Relaxed structures from a DFT study of these cases:
- a 2-atom Ag cluster on monolayer h-BN
- a single Ag adatom on monolayer h-BN
- a 3-atom Ag cluster on monolayer h-BN
- a 4-atom Ag cluster on monolayer h-BN
- a 5-atom Ag cluster on monolayer h-BN
- a 6-atom Ag cluster on monolayer h-BN

They can include metastable forms and reference structures, such as a clean host or a free molecule. Learned potentials proposed many of the starting structures, and made any amorphous part.

A slab (Ag3B25N25, net moment 1 μB), relaxed in r2SCAN+rVV10:
53
Lattice="12.4975 0 0 6.2488 10.8232 0 0 0 18.5" pbc="T T F"
N 2.501 2.884 1.949
N 12.496 2.884 1.947
B 0 0 1.986
B 2.499 0 1.987
B 4.999 0.001 2.002
B 7.499 0.001 2.01
B 9.998 0.001 2.001
N 1.25 0.721 1.964
N 3.75 0.721 1.984
N 6.249 0.722 2.004
N 8.748 0.722 2.002
N 11.247 0.721 1.982
B 1.25 2.161 1.963
B 3.752 2.161 1.976
B 6.25 2.164 2.001
B 8.748 2.164 2
B 11.246 2.161 1.974
N 4.999 2.886 1.989
N 7.499 2.886 2.002
N 9.998 2.886 1.988
B 2.513 4.32 1.999
B 5.003 4.327 1.997
B 7.499 4.329 2.003
B 9.994 4.327 1.996
B 12.484 4.32 1.998
N 3.751 5.051 1.997
N 6.249 5.051 2.003
N 8.748 5.051 2.002
N 11.246 5.051 1.997
B 3.752 6.495 2.011
B 6.25 6.494 2.009
B 8.748 6.494 2.009
B 11.245 6.495 2.011
B 13.747 6.509 2.035
N 4.999 7.215 2.01
N 7.499 7.215 2.01
N 9.998 7.215 2.011
N 12.496 7.218 2.018
N 14.998 7.217 2.017
B 5 8.66 2.009
B 7.498 8.659 2.006
B 9.997 8.66 2.01
B 12.496 8.663 2.017
B 14.998 8.663 2.017
N 6.249 9.38 2
N 8.748 9.38 2.001
N 11.247 9.381 2.01
N 13.747 9.38 2.016
N 16.247 9.381 2.008
N 13.747 5.05 2.061
Ag 13.75 4.878 4.448
Ag 13.729 2.439 5.565
Ag 13.762 4.795 7.006

A slab (Ag3B25N25, net moment 1 μB), relaxed in PBEsol:
53
Lattice="12.5185 0 0 6.2592 10.8413 0 0 0 18.5311" pbc="T T F"
B -0.001 0 1.985
B 2.504 0 1.984
B 5.009 0.001 1.994
B 7.512 0 2.001
B 10.014 0 1.994
N 1.252 0.722 1.975
N 3.757 0.722 1.982
N 6.26 0.723 1.993
N 8.762 0.723 1.993
N 11.265 0.722 1.982
B 1.252 2.164 1.985
B 3.758 2.165 1.989
B 6.259 2.168 1.995
B 8.762 2.168 1.995
B 11.264 2.165 1.989
N 2.505 2.888 1.985
N 5.007 2.891 1.995
N 7.511 2.89 1.993
N 10.015 2.891 1.995
N 12.518 2.888 1.984
B 2.519 4.326 2.038
B 5.012 4.335 2.006
B 7.511 4.335 1.996
B 10.011 4.335 2.006
B 12.504 4.326 2.038
N 3.758 5.06 2.022
N 6.26 5.059 1.997
N 8.762 5.059 1.997
N 11.264 5.06 2.022
B 3.759 6.507 2.021
B 6.261 6.505 2
B 8.762 6.504 2
B 11.263 6.507 2.021
N 5.008 7.228 2.003
N 7.512 7.228 1.993
N 10.014 7.228 2.003
N 12.516 7.23 2.032
N 15.024 7.23 2.031
B 5.008 8.674 2
B 7.511 8.674 1.992
B 10.014 8.675 1.999
B 12.517 8.678 2.017
B 15.024 8.678 2.017
N 6.26 9.396 1.987
N 8.763 9.396 1.987
N 11.266 9.397 1.999
N 13.77 9.396 2.013
N 16.275 9.396 1.999
N 13.77 5.059 2.088
B 13.77 6.522 2.063
Ag 13.771 4.962 4.398
Ag 13.76 2.952 6.1
Ag 13.778 5.578 6.899

A slab (Ag3B25N25, net moment 1 μB), relaxed in rev-vdW-DF2:
53
Lattice="12.5465 0 0 6.2732 10.8656 0 0 0 18.5725" pbc="T T F"
B 0 0 1.988
B 2.509 0 1.988
B 5.02 0.002 2.005
B 7.529 0.001 2.017
B 10.036 0.001 2.005
N 1.254 0.723 1.967
N 3.765 0.723 1.985
N 6.275 0.725 2.009
N 8.782 0.726 2.008
N 11.291 0.723 1.984
B 1.255 2.169 1.969
B 3.766 2.169 1.979
B 6.274 2.174 2.006
B 8.783 2.174 2.006
B 11.29 2.17 1.978
N 2.511 2.895 1.959
N 5.018 2.897 1.995
N 7.528 2.898 2.008
N 10.038 2.897 1.994
N 12.546 2.895 1.958
B 2.523 4.336 2.023
B 5.022 4.344 2.004
B 7.528 4.346 2.009
B 10.034 4.345 2.003
B 12.533 4.336 2.022
N 3.766 5.071 2.01
N 6.274 5.071 2.008
N 8.782 5.07 2.008
N 11.29 5.071 2.01
B 3.766 6.521 2.023
B 6.274 6.52 2.015
B 8.782 6.519 2.015
B 11.289 6.521 2.023
N 5.018 7.243 2.017
N 7.528 7.243 2.014
N 10.037 7.244 2.017
N 12.545 7.246 2.031
N 15.056 7.246 2.031
B 5.019 8.693 2.014
B 7.527 8.693 2.009
B 10.036 8.694 2.014
B 12.545 8.697 2.025
B 15.057 8.697 2.024
N 6.273 9.417 2.003
N 8.782 9.417 2.004
N 11.291 9.418 2.014
N 13.801 9.417 2.024
N 16.311 9.418 2.013
N 13.801 5.069 2.099
B 13.801 6.535 2.06
Ag 13.803 4.897 4.496
Ag 13.783 2.456 5.671
Ag 13.813 4.892 7.086

A slab (Ag4B25N25), relaxed in r2SCAN+rVV10:
54
Lattice="12.4975 0 0 6.2488 10.8232 0 0 0 18.5" pbc="T T F"
B 3.75 2.163 1.946
B 6.251 2.163 1.944
N 5 2.883 1.884
B 5.013 4.322 1.927
B 7.501 4.329 1.945
N 6.252 5.051 1.886
B 6.251 6.494 1.949
B -0.001 0 2.011
B 2.499 0 2.002
B 5 0 2.001
B 7.498 0.001 2.016
B 9.998 0.001 2.022
N 1.249 0.721 2.001
N 3.749 0.722 1.978
N 6.249 0.721 1.987
N 8.748 0.722 2.016
N 11.247 0.722 2.018
B 1.247 2.163 1.992
B 8.748 2.165 2.002
B 11.246 2.164 2.02
N 2.498 2.885 1.954
N 7.498 2.886 1.965
N 9.998 2.886 2.014
N 12.497 2.886 2.016
B 9.997 4.329 2.014
B 12.494 4.328 2.03
B 14.987 4.322 2.011
N 3.751 5.05 2.039
N 8.749 5.051 1.986
N 11.247 5.051 2.033
N 13.747 5.05 2.036
B 8.748 6.493 2
B 11.247 6.494 2.04
B 13.746 6.495 2.045
B 16.248 6.506 2.014
N 5 7.218 1.96
N 7.498 7.216 1.979
N 9.998 7.215 2.028
N 12.498 7.215 2.05
N 14.997 7.216 2.038
B 5 8.661 1.997
B 7.498 8.659 2.003
B 9.998 8.659 2.027
B 12.497 8.659 2.041
B 14.997 8.662 2.033
N 6.249 9.381 2.002
N 8.748 9.38 2.015
N 11.248 9.38 2.029
N 13.747 9.381 2.036
N 16.247 9.381 2.02
Ag 4.245 4.745 4.464
Ag 3.966 2.15 5.258
Ag 6.344 6.26 5.309
Ag 5.914 3.753 6.161

A slab (Ag4B25N25), relaxed in r2SCAN+rVV10:
54
Lattice="12.4975 0 0 6.2488 10.8232 0 0 0 18.5" pbc="T T F"
N 1.252 0.725 1.941
N 4.997 7.212 1.939
B 2.502 0.003 1.971
B 5 0 2.007
B 7.498 -0.001 2.017
B 9.995 0.001 2.002
B 12.499 0.016 1.993
N 3.75 0.722 1.992
N 6.249 0.721 2.016
N 8.748 0.722 2.016
N 11.246 0.723 1.99
B 1.25 2.168 1.984
B 3.749 2.165 2.003
B 6.249 2.164 2.016
B 8.748 2.165 2.018
B 11.248 2.168 2.006
N 2.5 2.887 2.001
N 4.999 2.886 2.011
N 7.498 2.886 2.017
N 9.998 2.887 2.016
N 12.498 2.887 2.003
B 2.499 4.33 2.009
B 4.998 4.329 2.004
B 7.499 4.329 2.009
B 9.998 4.33 2.015
B 12.497 4.33 2.015
N 3.749 5.051 1.999
N 6.249 5.051 1.996
N 8.749 5.05 2.003
N 11.248 5.051 2.018
N 13.747 5.051 2.013
B 6.248 6.491 1.97
B 8.751 6.491 1.992
B 11.249 6.493 2.015
B 13.747 6.494 2.013
B 16.244 6.492 1.98
N 7.5 7.213 1.967
N 9.998 7.215 2.002
N 12.497 7.215 2.017
N 14.997 7.215 2
B 17.483 8.649 1.992
B 7.512 8.65 1.988
B 10.002 8.657 1.994
B 12.498 8.658 2.014
B 14.994 8.657 2.003
N 6.248 9.379 2.035
N 8.75 9.38 1.972
N 11.248 9.38 2.004
N 13.747 9.38 2.014
N 16.244 9.38 1.99
Ag 6.278 9.41 4.417
Ag 1.345 0.566 5.724
Ag 5.231 7.27 5.704
Ag 6.477 9.284 6.975

A slab (Ag4B25N25), relaxed in r2SCAN+rVV10:
54
Lattice="12.4975 0 0 6.2488 10.8232 0 0 0 18.5" pbc="T T F"
B 2.503 -0.001 1.992
B 4.999 -0.001 2.008
B 7.495 -0.001 1.989
N 1.253 0.721 1.964
N 3.75 0.722 2.002
N 6.248 0.722 2
N 8.744 0.722 1.962
N 11.247 0.722 2.037
B 1.252 2.166 1.982
B 3.749 2.165 2.008
B 6.248 2.165 2.005
B 8.745 2.165 1.985
B 11.249 2.181 1.996
N 2.499 2.886 2
N 4.999 2.886 2.012
N 7.499 2.886 1.998
N 9.997 2.888 1.989
N 12.499 2.889 1.965
B 2.5 4.33 2.008
B 4.999 4.329 2.015
B 7.498 4.329 2.007
B 9.997 4.333 2
B 12.499 4.333 1.991
N 3.75 5.051 2.013
N 6.249 5.051 2.012
N 8.748 5.051 2.005
N 11.248 5.051 2.001
N 13.747 5.051 2.002
B 3.749 6.494 2.007
B 6.249 6.494 2.009
B 8.749 6.494 2.011
B 11.248 6.495 2.012
B 13.747 6.494 2.009
N 4.999 7.216 2
N 7.499 7.215 2.007
N 9.998 7.216 2.014
N 12.497 7.215 2.012
N 14.997 7.215 2.002
B 4.998 8.656 1.989
B 7.502 8.656 2.002
B 9.999 8.658 2.013
B 12.497 8.658 2.012
B 14.994 8.656 1.991
N 6.25 9.378 1.992
N 8.749 9.38 2.003
N 11.248 9.38 2.012
N 13.746 9.38 1.999
N 16.245 9.376 1.966
B 6.263 10.816 1.997
B 16.231 10.814 1.997
Ag 11.213 0.699 4.421
Ag 13.285 1.833 5.738
Ag 15.373 10.38 5.703
Ag 11.196 0.691 6.989

A slab (Ag4B25N25), relaxed in r2SCAN+rVV10:
54
Lattice="12.4975 0 0 6.2488 10.8232 0 0 0 18.5" pbc="T T F"
B 0 0 2.014
B 2.499 0 2.006
B 4.998 0.004 1.991
B 7.5 0.004 1.989
B 9.999 0.001 2.006
N 1.25 0.722 2.012
N 3.749 0.722 2.001
N 6.249 0.722 1.999
N 8.749 0.723 2.001
N 11.248 0.722 2.011
B 1.25 2.164 2.009
B 3.749 2.164 2.01
B 6.249 2.166 2.012
B 8.748 2.165 2.007
B 11.247 2.165 2.006
N 2.5 2.886 2.005
N 4.999 2.886 2.013
N 7.498 2.886 2.01
N 9.997 2.886 1.999
N 12.497 2.886 1.999
B 2.502 4.326 1.999
B 5 4.328 2.014
B 7.497 4.329 2.01
B 9.995 4.327 1.985
B 12.497 4.327 1.982
N 11.246 5.047 1.955
N 13.749 5.048 1.977
N 3.75 5.051 2.007
N 6.248 5.051 2.014
N 8.747 5.05 1.997
B 3.753 6.493 2.005
B 6.248 6.494 2.011
B 8.745 6.492 1.997
B 11.235 6.484 1.994
B 13.761 6.485 2.002
N 4.999 7.216 2.008
N 7.498 7.215 2.004
N 9.996 7.215 1.985
N 12.498 7.216 2.039
N 14.999 7.216 1.996
B 5 8.659 2.009
B 7.498 8.658 2.007
B 9.996 8.66 1.985
B 12.498 8.676 1.998
B 14.999 8.661 1.989
N 6.25 9.38 2.012
N 8.749 9.38 1.997
N 11.246 9.383 1.965
N 13.75 9.383 1.963
N 16.247 9.38 2
Ag 12.425 7.271 4.422
Ag 11.998 4.941 5.728
Ag 12.657 9.636 5.709
Ag 12.258 7.303 6.985

A slab (Ag4B25N25), relaxed in r2SCAN+rVV10:
54
Lattice="12.4975 0 0 6.2488 10.8232 0 0 0 18.5" pbc="T T F"
N 11.249 0.719 1.896
B 11.261 2.157 1.939
N 12.5 2.886 1.895
B 12.5 4.33 1.948
B 2.499 0 2.004
B 4.998 0 2.023
N 1.25 0.722 1.97
N 3.749 0.722 2.018
N 6.248 0.721 2.023
N 8.747 0.72 1.966
B 1.252 2.164 1.95
B 3.748 2.164 2.015
B 6.245 2.163 2.035
B 8.738 2.157 2.023
N 2.5 2.886 1.986
N 4.999 2.886 2.034
N 7.498 2.886 2.043
N 10 2.886 2.049
B 2.5 4.329 1.994
B 4.998 4.329 2.037
B 7.497 4.33 2.048
B 10 4.343 2.016
N 3.749 5.051 2.02
N 6.249 5.051 2.047
N 8.748 5.052 2.039
N 11.248 5.053 1.954
N 13.747 5.051 1.972
B 3.749 6.494 2.017
B 6.248 6.495 2.036
B 8.748 6.498 2.03
B 11.248 6.497 1.989
B 13.747 6.494 1.993
N 4.999 7.216 2.021
N 7.498 7.216 2.031
N 9.998 7.216 2.015
N 12.497 7.216 1.994
N 14.997 7.215 2.004
B 4.999 8.659 1.996
B 7.498 8.659 2.014
B 9.998 8.66 2.019
B 12.497 8.659 2.007
B 14.996 8.658 1.996
N 6.249 9.38 1.986
N 8.748 9.38 2.016
N 11.247 9.38 2.018
N 13.747 9.38 1.999
N 16.246 9.38 1.976
B 6.251 10.821 1.951
B 13.745 10.821 1.998
B 16.247 10.821 1.954
Ag 10.489 2.634 4.468
Ag 10.232 0.068 5.337
Ag 12.537 4.218 5.32
Ag 12.158 1.72 6.212

A slab (Ag4B25N25), relaxed in r2SCAN+rVV10:
54
Lattice="12.4975 0 0 6.2488 10.8232 0 0 0 18.5" pbc="T T F"
N 9.998 2.885 1.911
B 7.497 4.334 1.932
B 9.999 4.328 1.905
N 6.247 5.051 1.91
N 8.748 5.051 1.876
N 11.248 5.051 1.915
B 6.248 6.495 1.937
B 8.745 6.493 1.933
N 7.498 7.217 1.917
B 0 0 2.013
B 2.499 0.001 2.041
B 9.999 -0.001 2.018
N 1.25 0.722 2.023
N 8.749 0.722 2.026
N 11.248 0.721 2
B 1.25 2.165 2.012
B 3.748 2.165 2.041
B 6.246 2.164 2.041
B 8.753 2.163 1.986
B 11.248 2.164 1.963
N 2.499 2.887 2.023
N 4.999 2.887 2.027
N 7.5 2.888 2.02
N 12.498 2.886 1.975
B 2.5 4.33 2.013
B 4.999 4.33 1.981
B 12.498 4.329 1.966
N 3.75 5.051 2.001
N 13.747 5.051 2.001
B 3.749 6.494 2.002
B 11.25 6.491 1.987
B 13.748 6.493 2.02
N 4.999 7.215 1.979
N 9.997 7.213 2.014
N 12.497 7.215 2.027
N 14.997 7.215 2.026
B 5 8.659 2.003
B 7.498 8.659 1.984
B 9.997 8.66 2.039
B 14.998 8.658 2.038
N 6.249 9.38 2.002
N 8.748 9.38 2.027
N 16.247 9.38 2.026
B 4.998 0 2.066
B 7.499 -0.001 2.054
N 3.749 0.722 2.058
N 6.249 0.722 2.066
B 12.498 8.658 2.054
N 11.247 9.38 2.064
N 13.747 9.38 2.058
Ag 8.051 3.879 4.942
Ag 9.334 6.129 5.042
Ag 10.751 3.833 5.113
Ag 6.635 6.176 5.108

A slab (Ag4B25N25), relaxed in r2SCAN+rVV10:
54
Lattice="12.4975 0 0 6.2488 10.8232 0 0 0 18.5" pbc="T T F"
N 7.498 2.885 1.909
B 7.499 4.328 1.916
B 9.996 4.33 1.938
N 8.747 5.051 1.878
B 8.75 6.495 1.916
N 9.999 7.217 1.909
B 0 0 2.039
B 2.5 0 2.027
B 4.999 0 2.016
B 7.498 0 2.013
B 9.997 0 2.029
N 1.25 0.721 2.042
N 3.75 0.721 2.026
N 6.249 0.722 2.004
N 8.748 0.722 2.004
N 11.248 0.722 2.033
B 1.251 2.164 2.043
B 3.75 2.164 2.027
B 6.248 2.164 1.973
B 8.747 2.164 1.964
B 11.248 2.164 2.016
N 2.5 2.886 2.041
N 4.999 2.886 1.998
N 9.998 2.887 1.974
N 12.497 2.886 2.033
B 2.5 4.328 2.038
B 4.998 4.328 1.999
B 12.499 4.329 2.015
N 3.749 5.051 2.03
N 6.249 5.051 1.958
N 11.248 5.05 1.973
N 13.747 5.051 2.032
B 3.749 6.494 2.034
B 6.249 6.494 1.979
B 11.248 6.495 1.963
B 13.746 6.494 2.028
N 5 7.215 2.025
N 7.499 7.216 1.96
N 12.497 7.215 2.003
N 14.997 7.215 2.04
B 4.999 8.659 2.034
B 7.5 8.66 2
B 9.998 8.659 1.973
B 12.498 8.659 2.012
B 14.997 8.658 2.038
N 6.249 9.38 2.031
N 8.749 9.38 1.999
N 11.248 9.38 2.004
N 13.747 9.38 2.027
N 16.247 9.38 2.041
Ag 9.768 4.453 5.013
Ag 7.451 3.067 5.117
Ag 7.532 5.762 5.081
Ag 9.845 7.15 5.118

A slab (Ag4B25N25, net moment 2 μB), relaxed in r2SCAN+rVV10:
54
Lattice="12.4975 0 0 6.2488 10.8232 0 0 0 18.5" pbc="T T F"
B 6.248 2.163 1.941
N 4.999 2.886 1.902
N 7.499 2.886 1.941
B 5 4.329 1.91
B 7.5 4.331 1.939
N 3.749 5.051 1.94
N 6.249 5.051 1.9
B 0 0 2.035
B 2.499 0 2.027
B 5 -0.001 2.006
B 7.499 -0.001 2.01
B 9.998 0 2.028
N 1.25 0.721 2.029
N 3.75 0.722 2.003
N 6.249 0.722 1.98
N 8.748 0.722 2.012
N 11.248 0.721 2.033
B 1.249 2.164 2.014
B 3.748 2.165 1.962
B 8.75 2.163 1.99
B 11.248 2.164 2.028
N 2.499 2.886 1.975
N 9.998 2.886 2.012
N 12.498 2.886 2.026
B 9.999 4.329 2.008
B 12.497 4.329 2.025
B 14.995 4.328 1.976
N 8.749 5.051 1.977
N 11.248 5.051 2.027
N 13.747 5.051 2.012
B 6.248 6.495 1.961
B 8.749 6.494 2.004
B 11.248 6.494 2.033
B 13.747 6.494 2.022
B 16.247 6.496 1.976
N 4.999 7.216 1.974
N 7.498 7.215 2.002
N 9.998 7.215 2.03
N 12.498 7.215 2.036
N 14.997 7.215 2.012
B 4.999 8.66 2.014
B 7.498 8.659 2.026
B 9.998 8.658 2.035
B 12.498 8.658 2.034
B 14.997 8.659 2.025
N 6.249 9.38 2.029
N 8.748 9.38 2.036
N 11.248 9.38 2.031
N 13.747 9.38 2.028
N 16.247 9.38 2.026
Ag 7.27 3.19 5.044
Ag 3.932 4.869 5.042
Ag 4.764 2.367 5.064
Ag 6.438 5.692 5.061

A slab (Ag4B25N25), relaxed in PBEsol:
54
Lattice="12.5185 0 0 6.2592 10.8413 0 0 0 18.5311" pbc="T T F"
N 1.252 0.722 1.987
N 3.754 0.722 2.005
N 6.258 0.721 2.034
N 8.764 0.721 2.006
N 11.268 0.723 1.987
B 1.252 2.167 1.982
B 3.752 2.167 2
B 11.27 2.168 1.979
N 2.503 2.89 1.985
N 5.005 2.891 2.011
N 10.019 2.893 1.981
N 12.52 2.891 1.971
B 2.503 4.335 1.988
B 5.004 4.338 2.014
B 10.019 4.338 1.999
B 12.519 4.336 1.978
N 3.755 5.059 1.996
N 6.257 5.061 2.009
N 8.764 5.061 2.021
N 11.267 5.06 1.983
N 13.771 5.059 1.98
B 3.755 6.505 1.994
B 6.258 6.508 2.001
B 8.763 6.509 2.01
B 11.267 6.506 1.993
B 13.771 6.505 1.987
N 5.008 7.228 1.992
N 7.511 7.228 2.006
N 10.014 7.228 2
N 12.519 7.228 1.989
N 15.022 7.228 1.988
B 5.006 8.672 1.991
B 7.51 8.674 2.001
B 10.015 8.673 2.002
B 12.519 8.673 1.999
B 15.023 8.673 1.992
N 6.258 9.395 1.993
N 8.763 9.394 2.001
N 11.267 9.395 2.001
N 13.771 9.397 1.999
N 16.274 9.396 1.987
B 6.26 10.84 1.99
B 8.762 10.839 1.998
B 11.263 10.839 2.014
B 13.772 10.84 2.018
B 16.276 10.839 1.994
B 6.245 2.161 2.071
B 8.779 2.161 2.066
N 7.511 2.892 2.135
B 7.509 4.355 2.062
Ag 7.609 2.91 4.465
Ag 9.831 2.014 5.715
Ag 5.633 4.106 5.865
Ag 7.872 3.261 7.005

A slab (Ag4B25N25), relaxed in rev-vdW-DF2:
54
Lattice="12.5465 0 0 6.2732 10.8656 0 0 0 18.5725" pbc="T T F"
N 10.038 2.896 1.919
B 10.04 4.346 1.915
B 7.527 4.352 1.944
N 6.271 5.069 1.922
N 8.784 5.07 1.888
N 11.294 5.071 1.923
B 6.273 6.519 1.949
B 8.779 6.519 1.944
N 7.527 7.245 1.929
B 0 0 2.019
B 2.508 0 2.049
B 10.039 0 2.025
N 1.255 0.724 2.03
N 8.783 0.726 2.034
N 11.292 0.725 2.006
B 1.254 2.172 2.018
B 3.764 2.173 2.049
B 6.271 2.173 2.05
B 8.787 2.173 1.995
B 11.293 2.173 1.969
N 2.509 2.896 2.03
N 5.019 2.898 2.035
N 7.53 2.901 2.031
N 12.547 2.897 1.98
B 2.509 4.345 2.019
B 5.017 4.347 1.989
B 12.548 4.346 1.971
N 3.763 5.071 2.007
N 13.802 5.07 2.007
B 3.764 6.519 2.008
B 11.294 6.517 1.993
B 13.802 6.518 2.025
N 5.019 7.244 1.986
N 10.036 7.242 2.022
N 12.547 7.243 2.034
N 15.056 7.244 2.032
B 5.018 8.692 2.009
B 7.526 8.692 1.993
B 10.036 8.694 2.046
B 15.056 8.692 2.045
N 6.273 9.416 2.009
N 8.782 9.416 2.035
N 16.31 9.417 2.032
B 5.018 0 2.075
B 7.529 0.001 2.063
N 3.764 0.724 2.067
N 6.273 0.726 2.074
B 12.547 8.692 2.062
N 11.291 9.416 2.072
N 13.801 9.418 2.066
Ag 8.04 3.907 5.006
Ag 9.332 6.172 5.124
Ag 10.757 3.858 5.232
Ag 6.614 6.22 5.219

A slab (Ag4B25N25), relaxed in PBEsol:
54
Lattice="12.5185 0 0 6.2592 10.8413 0 0 0 18.5311" pbc="T T F"
B 5.008 -0.001 1.99
B 7.508 -0.001 1.995
N 1.255 0.723 1.996
N 3.756 0.722 1.987
N 6.258 0.723 1.987
N 8.759 0.725 1.999
B 1.254 2.17 2.005
B 3.757 2.168 1.992
B 6.259 2.168 1.991
B 8.759 2.17 2.01
N 2.505 2.89 1.994
N 5.008 2.891 1.991
N 7.51 2.892 1.994
N 10.013 2.893 2.021
N 12.52 2.893 1.998
B 2.503 4.336 1.993
B 5.006 4.337 1.993
B 7.511 4.338 1.995
B 10.015 4.34 2.005
B 12.52 4.34 1.994
N 3.755 5.059 1.992
N 6.259 5.059 1.994
N 8.763 5.06 1.995
N 11.267 5.06 1.998
N 13.771 5.06 1.988
B 3.755 6.504 1.992
B 6.259 6.504 1.996
B 8.763 6.505 1.995
B 11.267 6.506 1.997
B 13.77 6.505 1.991
N 5.007 7.226 1.995
N 7.511 7.227 1.995
N 10.015 7.227 1.996
N 12.518 7.229 1.994
N 15.021 7.227 1.989
B 5.007 8.669 2.012
B 7.514 8.671 2.005
B 10.015 8.672 1.997
B 12.518 8.674 1.996
B 15.021 8.671 1.996
N 6.26 9.394 2.022
N 8.763 9.395 1.997
N 11.266 9.395 1.993
N 13.771 9.396 1.998
N 16.274 9.392 2.002
B 8.766 10.84 1.993
N 11.267 0.723 2.133
B 11.268 2.186 2.061
B 6.276 10.834 2.061
B 16.257 10.832 2.07
Ag 11.231 0.699 4.459
Ag 13.277 1.823 5.82
Ag 15.423 10.403 5.773
Ag 11.21 0.687 7.027

A slab (Ag4B25N25), relaxed in rev-vdW-DF2:
54
Lattice="12.5465 0 0 6.2732 10.8656 0 0 0 18.5725" pbc="T T F"
B 5.019 -0.001 2.013
B 7.525 -0.001 1.994
N 1.257 0.725 1.975
N 3.764 0.723 2.006
N 6.273 0.724 2.005
N 8.78 0.726 1.972
B 1.257 2.175 1.987
B 3.765 2.172 2.011
B 6.272 2.172 2.01
B 8.779 2.174 1.993
B 11.293 2.189 2.018
N 2.51 2.897 2.003
N 5.019 2.897 2.016
N 7.527 2.898 2.004
N 10.036 2.899 2
N 12.548 2.899 1.976
B 2.509 4.346 2.011
B 5.017 4.346 2.019
B 7.528 4.348 2.014
B 12.548 4.349 1.998
B 10.037 4.35 2.008
N 3.763 5.07 2.017
N 6.273 5.07 2.018
N 8.783 5.072 2.012
N 11.292 5.071 2.009
N 13.801 5.071 2.007
B 3.763 6.519 2.011
B 6.273 6.518 2.015
B 8.783 6.52 2.018
B 11.293 6.521 2.019
B 13.8 6.52 2.014
N 5.018 7.243 2.006
N 7.528 7.243 2.013
N 10.038 7.243 2.021
N 12.547 7.245 2.018
N 15.055 7.243 2.006
B 5.017 8.689 1.995
B 7.531 8.69 2.009
B 10.038 8.692 2.019
B 12.546 8.693 2.017
B 15.054 8.69 1.995
N 6.274 9.415 2.002
N 8.783 9.416 2.009
N 11.292 9.417 2.017
N 13.802 9.417 2.003
N 16.31 9.414 1.976
B 6.288 10.859 2.019
B 8.786 10.864 1.998
B 16.296 10.858 2.019
N 11.292 0.724 2.08
Ag 11.257 0.702 4.466
Ag 13.346 1.846 5.798
Ag 15.425 10.415 5.764
Ag 11.241 0.694 7.054

A slab (Ag5B25N25, net moment 1 μB), relaxed in r2SCAN+rVV10:
55
Lattice="12.4975 0 0 6.2488 10.8232 0 0 0 18.5" pbc="T T F"
B 7.501 0 1.945
B 9.998 0.001 1.881
N 8.748 0.721 1.864
N 11.248 0.721 1.872
B 8.748 2.164 1.924
B 11.247 2.163 1.923
N 9.999 2.886 1.933
N 16.246 9.38 1.921
B 2.499 -0.001 2.026
B 12.497 0.002 1.952
N 1.25 0.721 1.985
N 3.749 0.721 2.04
N 6.249 0.722 1.998
B 1.251 2.163 1.995
B 3.75 2.164 2.041
B 6.25 2.168 2.005
N 2.5 2.885 2.035
N 4.999 2.886 2.04
N 7.499 2.886 1.974
N 12.498 2.886 1.965
B 2.5 4.329 2.041
B 5 4.33 2.045
B 7.499 4.329 2.015
B 9.997 4.329 1.994
B 12.497 4.331 2.007
N 3.749 5.051 2.047
N 6.249 5.051 2.04
N 8.748 5.051 2.02
N 11.248 5.05 2.016
N 13.748 5.051 2.035
B 3.75 6.494 2.03
B 6.249 6.494 2.038
B 8.748 6.494 2.041
B 11.247 6.494 2.037
B 13.747 6.494 2.032
N 4.999 7.216 2.02
N 7.498 7.216 2.042
N 9.998 7.215 2.046
N 12.498 7.215 2.033
N 14.997 7.216 2.016
B 4.998 8.658 1.979
B 7.498 8.658 2.028
B 9.998 8.658 2.046
B 12.497 8.658 2.014
B 14.996 8.658 1.966
N 6.248 9.381 1.988
N 8.748 9.38 2.04
N 11.248 9.38 2.035
N 13.747 9.38 1.962
B 11.247 10.822 2.028
Ag 7.255 0.745 5.014
Ag 12.274 2.435 5.022
Ag 15.477 9.771 5.087
Ag 18.047 10.635 5.114
Ag 9.757 1.612 5.205

A slab (Ag5B25N25, net moment 1 μB), relaxed in r2SCAN+rVV10:
55
Lattice="12.4975 0 0 6.2488 10.8232 0 0 0 18.5" pbc="T T F"
B 9.999 0 1.945
N 8.749 0.722 1.938
B 13.748 6.496 1.931
N 12.497 7.215 1.94
N 14.998 7.215 1.864
B 12.498 8.659 1.93
B 14.997 8.658 1.87
N 13.747 9.38 1.865
N 16.247 9.38 1.894
B 13.75 10.821 1.934
B 0 -0.001 2.025
B 2.499 -0.001 2.047
N 3.75 0.721 2.042
N 6.249 0.721 1.989
N 11.248 0.722 2.005
B 1.249 2.164 2.049
B 3.749 2.164 2.046
B 6.249 2.166 2.024
B 8.749 2.164 2.005
B 11.247 2.164 2.029
N 2.5 2.887 2.045
N 4.999 2.886 2.043
N 7.499 2.886 2.031
N 9.998 2.886 2.03
N 12.497 2.886 2.043
B 2.501 4.329 2.007
B 4.999 4.33 2.031
B 7.499 4.33 2.047
B 9.998 4.329 2.04
B 12.496 4.329 2.019
N 3.749 5.051 1.992
N 6.248 5.051 2.042
N 8.748 5.051 2.05
N 11.247 5.051 2.025
N 13.747 5.051 1.986
B 6.249 6.494 2.03
B 8.748 6.494 2.046
B 11.248 6.494 2.002
B 16.245 6.494 1.95
N 4.998 7.216 1.986
N 7.498 7.215 2.045
N 9.998 7.215 2.027
B 4.999 8.66 1.966
B 7.498 8.659 2.038
B 9.998 8.658 2.02
N 6.248 9.38 2.013
N 8.748 9.38 2.043
N 11.248 9.38 1.979
B 11.246 10.821 2.004
N 1.25 0.722 2.05
Ag 6.849 0.097 4.976
Ag 14.301 5.764 5.015
Ag 16.28 7.553 5.095
Ag 15.664 10.192 5.11
Ag 13.676 8.338 5.2
